Relaxed structures: Pm-3m BaMoO3(110) on P63/mmc Ru(0001)

3 cells of BaMoO3(110) on 11 of Ru(0001), with [1-11] along [5-4-10]; the film is strained by +3.6% and −2.8% in the plane and −0.1% along its normal. The learned potential PET-MAD placed the film on the substrate, for up to three pairs of terminations. DFT then relaxed up to 6 Å on each side of the interface, with the rest of the substrate held and the rest of the film rigid, and the same atoms of each slab alone.

The interface (15 Ba, 15 Mo, 45 O and 66 Ru atoms), relaxed in r2SCAN+rVV10:
141
Lattice="-1.3496 7.0126 0 -9.4471 -2.3375 0 0 0 40.32" pbc="T T F"
Ru -9.446 -0.78 7.113
Ru -6.747 -0.78 7.113
Ru -4.048 -0.78 7.113
Ru -8.097 1.557 7.113
Ru -5.398 1.557 7.113
Ru -2.698 1.557 7.113
Ru -9.446 3.895 7.113
Ru -6.747 3.895 7.113
Ru -4.048 3.895 7.113
Ru -1.349 3.895 7.113
Ru -2.698 6.232 7.113
Ru -8.097 -1.558 9.165
Ru -9.447 0.78 9.165
Ru -6.748 0.779 9.165
Ru -4.049 0.78 9.165
Ru -1.349 0.779 9.165
Ru -8.097 3.117 9.165
Ru -5.398 3.117 9.165
Ru -2.699 3.117 9.165
Ru -6.748 5.455 9.165
Ru -4.049 5.455 9.165
Ru -1.349 5.455 9.165
Ru -9.448 -0.78 11.316
Ru -6.749 -0.78 11.316
Ru -4.049 -0.78 11.316
Ru -8.098 1.557 11.316
Ru -5.399 1.557 11.316
Ru -2.7 1.557 11.316
Ru -9.448 3.895 11.316
Ru -6.749 3.895 11.316
Ru -4.049 3.895 11.316
Ru -1.35 3.895 11.316
Ru -2.7 6.232 11.316
Ru -8.106 -1.563 13.44
Ru -9.447 0.778 13.441
Ru -4.062 0.767 13.449
Ru -2.699 3.115 13.439
Ru -6.74 5.437 13.445
Ru -1.36 5.446 13.447
Ru -6.752 0.778 13.466
Ru -1.355 0.77 13.465
Ru -8.095 3.113 13.478
Ru -5.413 3.1 13.459
Ru -4.057 5.45 13.463
Ru -9.453 -0.79 15.548
Ru -6.754 -0.809 15.543
Ru -4.046 -0.78 15.601
Ru -2.702 1.54 15.565
Ru -8.092 1.578 15.602
Ru -5.404 1.563 15.617
Ru -9.451 3.865 15.583
Ru -6.737 3.875 15.603
Ru -4.064 3.852 15.558
Ru -1.348 3.891 15.576
Ru -2.692 6.234 15.595
Ru -8.102 -1.591 17.539
Ru -2.701 3.073 17.542
Ru -6.735 0.724 17.644
Ru -9.475 0.773 17.62
Ru -4.045 5.351 17.592
Ru -6.802 5.477 17.602
Ru -3.956 0.74 17.748
Ru -1.359 5.443 17.665
Ru -1.308 0.807 17.819
Ru -5.366 3.021 17.765
Ru -8.131 3.224 17.983
O -6.122 -0.279 19.359
O -9.58 1.059 19.603
O -3.89 5.235 19.583
Mo -5.444 1.458 19.949
Mo -1.71 -0.172 19.986
O -3.64 0.656 19.979
Mo -8.893 2.723 20.098
O -1.319 5.854 20.184
Ba -8.294 -0.83 20.644
Ba -2.509 3.201 20.581
O -7.223 1.822 20.683
Ba -6.127 4.747 20.651
O -1.376 0.796 21.695
O -4.891 2.4 21.717
O -8.548 3.879 21.793
O -6.116 -0.598 22.218
O -9.746 0.992 22.222
O -3.89 4.923 22.236
Ba -3.762 0.09 23.232
Ba -1.508 5.525 23.228
Ba -7.346 1.596 23.289
O -8.52 -1.194 23.436
Mo -0.855 1.98 23.422
O -2.669 2.724 23.434
Mo -4.448 3.534 23.416
Mo -8.054 5.063 23.439
O -6.266 4.256 23.451
O -1.451 0.526 24.771
O -5.035 2.08 24.778
O -8.649 3.643 24.791
O -6.164 -0.644 24.883
O -9.767 0.911 24.881
O -3.92 4.811 24.887
Ba -8.514 -1.19 26.218
O -3.792 -0.022 26.219
Mo -5.592 0.759 26.218
O -7.391 1.537 26.219
Mo -9.191 2.317 26.218
Ba -2.666 2.706 26.218
Ba -6.265 4.264 26.218
O -1.543 5.433 26.219
Mo -3.342 6.213 26.218
O -6.15 -0.606 27.641
O -1.43 0.564 27.642
O -9.749 0.953 27.641
O -5.029 2.122 27.642
O -8.628 3.68 27.642
O -3.9 4.849 27.641
Ba -3.776 0.012 29.049
Ba -7.375 1.57 29.049
Ba -1.527 5.466 29.049
O -8.517 -1.197 29.093
Mo -0.869 1.921 29.071
O -2.669 2.699 29.093
Mo -4.468 3.479 29.071
O -6.268 4.258 29.093
Mo -8.067 5.038 29.071
O -6.135 -0.553 30.408
O -9.734 1.005 30.408
O -3.886 4.901 30.408
O -1.421 0.592 30.542
O -5.02 2.15 30.542
O -8.619 3.708 30.542
O -3.797 -0.035 31.888
Mo -5.682 0.562 31.931
O -7.396 1.524 31.888
Mo -9.281 2.12 31.931
O -1.548 5.419 31.888
Mo -3.432 6.016 31.931
Ba -8.562 -1.283 31.965
Ba -2.714 2.613 31.965
Ba -6.313 4.171 31.965
O -6.157 -0.575 33.208
O -9.756 0.983 33.208
O -3.908 4.879 33.208

The strained slab of Pm-3m BaMoO3(110) alone (15 Ba, 15 Mo and 45 O atoms), relaxed in r2SCAN+rVV10:
75
Lattice="-1.3496 7.0126 0 -9.4471 -2.3375 0 0 0 28" pbc="T T F"
O -6.238 -0.692 7.064
O -9.837 0.866 7.064
O -3.989 4.762 7.064
Ba -8.64 -1.369 8.246
Ba -2.792 2.527 8.246
Ba -6.391 4.085 8.246
O -3.848 -0.081 8.308
Mo -5.749 0.499 8.294
O -7.447 1.477 8.308
Mo -9.348 2.058 8.294
O -1.599 5.373 8.308
Mo -3.499 5.954 8.294
O -1.497 0.483 9.689
O -5.096 2.042 9.689
O -8.695 3.6 9.689
O -6.193 -0.668 9.846
O -9.792 0.891 9.846
O -3.944 4.787 9.846
O -8.588 -1.31 11.134
Mo -0.946 1.792 11.148
O -2.74 2.586 11.134
Mo -4.545 3.351 11.148
O -6.339 4.144 11.134
Mo -8.144 4.909 11.148
Ba -3.86 -0.127 11.161
Ba -7.458 1.431 11.161
Ba -1.61 5.327 11.161
O -6.216 -0.708 12.608
O -1.497 0.454 12.562
O -9.815 0.85 12.608
O -5.096 2.012 12.562
O -8.695 3.57 12.562
O -3.966 4.746 12.608
Ba -8.57 -1.276 14.002
O -3.848 -0.107 14.002
Mo -5.647 0.673 14.001
O -7.447 1.451 14.002
Mo -9.246 2.232 14.001
Ba -2.722 2.62 14.002
Ba -6.321 4.178 14.002
O -1.598 5.347 14.002
Mo -3.398 6.128 14.001
O -6.205 -0.691 15.425
O -1.486 0.478 15.425
O -9.804 0.867 15.425
O -5.085 2.037 15.425
O -8.684 3.595 15.425
O -3.956 4.763 15.425
Ba -3.831 -0.074 16.832
Ba -7.43 1.484 16.832
Ba -1.582 5.38 16.832
O -8.573 -1.282 16.876
Mo -0.925 1.835 16.854
O -2.724 2.614 16.876
Mo -4.524 3.394 16.854
O -6.323 4.172 16.876
Mo -8.123 4.952 16.854
O -6.191 -0.639 18.192
O -9.79 0.919 18.192
O -3.942 4.815 18.192
O -1.476 0.506 18.326
O -5.075 2.064 18.326
O -8.674 3.623 18.326
Ba -8.617 -1.369 19.748
O -3.853 -0.12 19.672
Mo -5.737 0.476 19.715
O -7.452 1.438 19.672
Mo -9.336 2.034 19.715
Ba -2.769 2.527 19.748
Ba -6.368 4.086 19.748
O -1.603 5.334 19.672
Mo -3.488 5.93 19.715
O -6.213 -0.66 20.991
O -9.812 0.898 20.991
O -3.963 4.794 20.991
